Relaxed point defects in MoCu2Te4 (I-43m)

Each is one defect in a periodic cell, named by the atoms that it adds and removes. Nearby atoms may have rearranged, and its site needn't be the most stable one. Unless it was free, the lattice is the bulk crystal's, which may come from another functional.

One Cu vacancy (Cu17Mo9Te36), relaxed in r2SCAN:
62
Lattice="0 -11.6758 0 0 0 11.6758 -17.5137 17.5137 -17.5137" pbc="T T T"
Te -16.052 16.047 -13.204
Te -16.001 10.234 -13.146
Mo -17.5 5.838 -11.676
Cu -14.595 5.838 -11.676
Mo -11.69 5.838 -11.676
Cu -17.511 8.76 -11.681
Cu -17.511 14.592 -11.671
Te -13.138 4.309 -10.209
Te -10.234 7.374 -10.226
Te -16.001 13.118 -10.206
Te -16.052 7.305 -10.147
Cu -11.678 5.843 -8.754
Te -10.173 -1.464 -7.384
Te -10.137 4.388 -7.304
Te -13.189 7.308 -7.28
Te -16.053 10.236 -7.252
Te -13.137 13.09 -7.278
Mo -11.623 0 -5.838
Cu -8.723 0 -5.838
Cu -11.641 2.907 -5.839
Mo -11.66 5.838 -5.838
Cu -11.641 8.769 -5.836
Te -7.269 -1.535 -4.39
Te -13.189 4.368 -4.396
Te -10.137 7.288 -4.372
Te -13.137 10.262 -4.398
Te -16.053 13.116 -4.424
Te -10.173 1.464 -4.292
Cu -5.823 -0.006 -2.919
Cu -11.678 5.833 -2.922
Te -1.503 -4.292 -1.464
Te -7.368 1.445 -1.466
Te -10.234 4.302 -1.45
Te -4.407 4.39 -1.535
Te -7.316 7.301 -1.525
Te -13.138 7.367 -1.467
Te -4.308 -1.466 -1.445
Cu -2.952 -5.838 0
Mo -0.053 -5.838 0
Cu -5.852 -2.919 0.006
Mo -5.838 0 0
Cu -5.852 2.919 -0.006
Cu -8.777 5.838 0
Mo -5.864 5.838 0
Te -4.308 1.466 1.445
Te -1.503 -7.384 1.464
Te -4.407 -4.39 1.535
Te -7.368 -1.445 1.466
Te -7.316 4.375 1.525
Cu -0.035 -5.836 2.907
Cu -5.823 0.006 2.919
Te -1.441 -10.226 4.302
Te -1.539 -4.372 4.388
Te -4.36 -1.525 4.375
Te -7.269 1.535 4.39
Mo -0.015 -5.838 5.838
Mo -5.812 0 5.838
Cu -2.899 0 5.838
Te -1.539 -7.304 7.288
Te -4.36 1.525 7.301
Te -1.441 -1.45 7.374
Cu -0.035 -5.839 8.769
